Pt3PbSb2 (Cmcm)

Pt3PbSb2 was built from Pt3BiSb2 (Cmcm; itself a constructed crystal) by replacing Bi by Pb.

The geometry is from r2SCAN (our DFT code, 500 eV cutoff) under symmetry constraints. Values from the hybrid HSE06 (our DFT code), PBEsol (our DFT code) and the machine-learned potential MACE-MPA-0 follow a separate relaxation.

Computing times, on virtual CPUs of a shared AMD EPYC server
Method | k-points | One run
r2SCAN (our DFT code) | 5×5×6 | 90 s on 1 CPU
r2SCAN (VASP) | 5×5×6 | not given
PBEsol (our DFT code) | 5×5×6 | 72 s on 1 CPU
r2SCAN+rVV10+SOC (our DFT code) | 5×5×6 | 56 s on 4 CPUs
HSE06 (our DFT code) | 5×5×6 | 75 s on 8 CPUs
MACE-MPA-0 | n/a | under 1 s on 1 CPU
One run is the wall time to compute the 12-atom cell from scratch, at fixed geometry with those k-points, plus any analysis of its bands, orbitals and charges, which differs between methods.

HSE06 tends to make a metal's bands too wide and its moments too large, so a GGA is often nearer to measurement. The density of states is a broadened average over interpolated bands, and can be 20% or more from the value at the Fermi level itself.

data_Pt3PbSb2
_symmetry_space_group_name_H-M 'Cmcm'
_symmetry_Int_Tables_number 63
_cell_length_a 12.659
_cell_length_b 7.314
_cell_length_c 5.525
_cell_angle_alpha 90
_cell_angle_beta 90
_cell_angle_gamma 90
loop_
_atom_site_label
_atom_site_fract_x
_atom_site_fract_y
_atom_site_fract_z
Sb1 0.3373 0.3289 0.25
Pt1 0 0 0
Pt2 0.3216 0 0
Pb1 0 0.3411 0.25

At 0 K, MACE-MPA-0 finds no imaginary vibration in a supercell of 24 atoms.

Formation energy (eV/atom): r2SCAN gives −0.406, HSE06 gives −0.498, PBEsol gives −0.361, MACE-MPA-0 gives −0.396
Volume per atom (Å³): r2SCAN gives 21.31, HSE06 gives 21.01, PBEsol gives 20.97, MACE-MPA-0 gives 21.93
Bulk modulus (GPa): MACE-MPA-0 gives 108
Density of states within 0.4 eV of E_F (states/eV per atom): r2SCAN gives 0.44, HSE06 gives 0.39, PBEsol gives 0.46

It has no band gap in r2SCAN. It has none in HSE06 either.